Relaxed point defects in ZnGa2Se4 (I-4)

Each is one defect in a periodic cell, named by the atoms that it adds and removes. Nearby atoms may have rearranged, and its site needn't be the most stable one. Unless it was free, the lattice is the bulk crystal's, which may come from another functional.

Zn in place of one Ga atom (Ga31Se64Zn17, charge -1), relaxed in r2SCAN+rVV10:
112
Lattice="0 -11.0549 -10.8676 -11.0549 0 -10.8676 11.0549 0 -10.8676" pbc="T T T"
Se -1.449 -9.76 -28.633
Ga -5.517 -11.053 -27.168
Zn -2.742 -8.323 -27.198
Ga 0.005 -5.538 -27.168
Zn 2.735 -8.313 -27.141
Se -4.238 -9.62 -25.718
Se 1.287 -9.592 -25.699
Se -1.292 -6.97 -25.722
Ga 2.75 -11.008 -24.487
Ga 8.288 -11.052 -24.45
Se -6.86 -9.584 -23.172
Se -1.338 -9.599 -23.194
Se 4.214 -9.587 -23.172
Se -4.194 -6.994 -23.184
Se 1.33 -6.996 -23.18
Se -1.33 -4.065 -23.181
Zn 5.531 -11.051 -21.733
Ga -8.306 -8.296 -21.724
Ga -2.76 -8.307 -21.747
Ga 2.77 -8.294 -21.743
Ga 8.294 -8.287 -21.725
Zn 0.006 -5.53 -21.736
Zn 5.528 -5.53 -21.734
Ga -2.749 -2.762 -21.724
Ga 2.761 -2.77 -21.725
Zn 0.001 -0.002 -21.716
Se -9.592 -9.719 -20.273
Se -4.06 -9.727 -20.285
Se 1.469 -9.728 -20.29
Se 7.001 -9.73 -20.284
Se -7.001 -6.853 -20.284
Se -1.48 -6.857 -20.292
Se 4.049 -6.852 -20.282
Se -4.059 -4.2 -20.285
Se 1.472 -4.215 -20.292
Se -1.468 -1.334 -20.272
Ga -5.532 -8.294 -19.012
Ga 0 -8.287 -19.025
Ga 5.532 -8.288 -19.021
Ga 11.012 -8.301 -18.989
Ga -5.526 -2.758 -19.012
Ga 0.04 -2.752 -18.989
Ga 5.521 -2.764 -19.021
Se 4.096 -9.764 -17.752
Se 1.451 -1.298 -17.764
Se -6.964 -9.758 -17.744
Se -1.432 -9.76 -17.749
Se -9.622 -6.825 -17.747
Se -4.094 -6.821 -17.744
Se 1.436 -6.826 -17.744
Se 6.964 -6.824 -17.746
Se -6.958 -4.237 -17.745
Se -1.432 -4.233 -17.75
Se 4.093 -4.233 -17.746
Se -4.089 -1.301 -17.743
Zn -2.762 -8.289 -16.3
Zn 2.77 -8.295 -16.303
Ga -5.527 -5.529 -16.288
Ga -0.005 -5.519 -16.301
Ga 5.527 -5.529 -16.316
Zn -8.291 -2.77 -16.3
Zn 8.286 -2.765 -16.303
Zn -2.734 -2.747 -16.273
Zn 2.744 -2.735 -16.329
Zn 0 -0.001 -16.298
Ga 5.517 -0.005 -16.299
Se -4.239 -9.614 -14.851
Se -6.819 -6.964 -14.851
Se 4.241 -6.964 -14.854
Se 1.287 -4.083 -14.854
Se 6.809 -4.089 -14.853
Se -6.821 -1.438 -14.852
Se 1.288 -9.616 -14.849
Se -1.29 -6.965 -14.847
Se -9.769 -4.087 -14.846
Se -4.242 -4.089 -14.85
Se -1.294 -1.459 -14.833
Se 4.234 -1.434 -14.849
Ga -8.29 -5.529 -13.585
Ga -2.767 -5.523 -13.585
Ga 2.759 -5.523 -13.6
Ga 8.295 -5.529 -13.599
Ga -8.289 0 -13.583
Ga -2.754 -0.044 -13.618
Se -1.328 -9.591 -12.307
Se -4.197 -7 -12.313
Se 1.333 -6.992 -12.315
Se -6.856 -4.058 -12.312
Se -1.329 -4.061 -12.311
Se 4.196 -4.063 -12.315
Se -9.723 -1.466 -12.309
Se -4.213 -1.472 -12.305
Se 1.341 -1.459 -12.328
Se 6.863 -1.474 -12.307
Zn -0.004 -5.529 -10.87
Zn 5.528 -5.529 -10.87
Ga -2.771 -2.764 -10.875
Ga 2.76 -2.751 -10.88
Zn -5.53 -0.008 -10.865
Zn 0.001 -0.002 -10.886
Se -1.477 -6.837 -9.424
Se -4.054 -4.201 -9.414
Se 1.475 -4.196 -9.425
Se -7.007 -1.322 -9.415
Se -1.474 -1.325 -9.422
Se 4.055 -1.326 -9.417
Ga -0.002 -2.764 -8.158
Se -1.433 -4.232 -6.878
Se -4.093 -1.294 -6.882
Se 1.435 -1.297 -6.88
Ga 0 -0.002 -5.432
Se -1.293 -1.437 -3.982
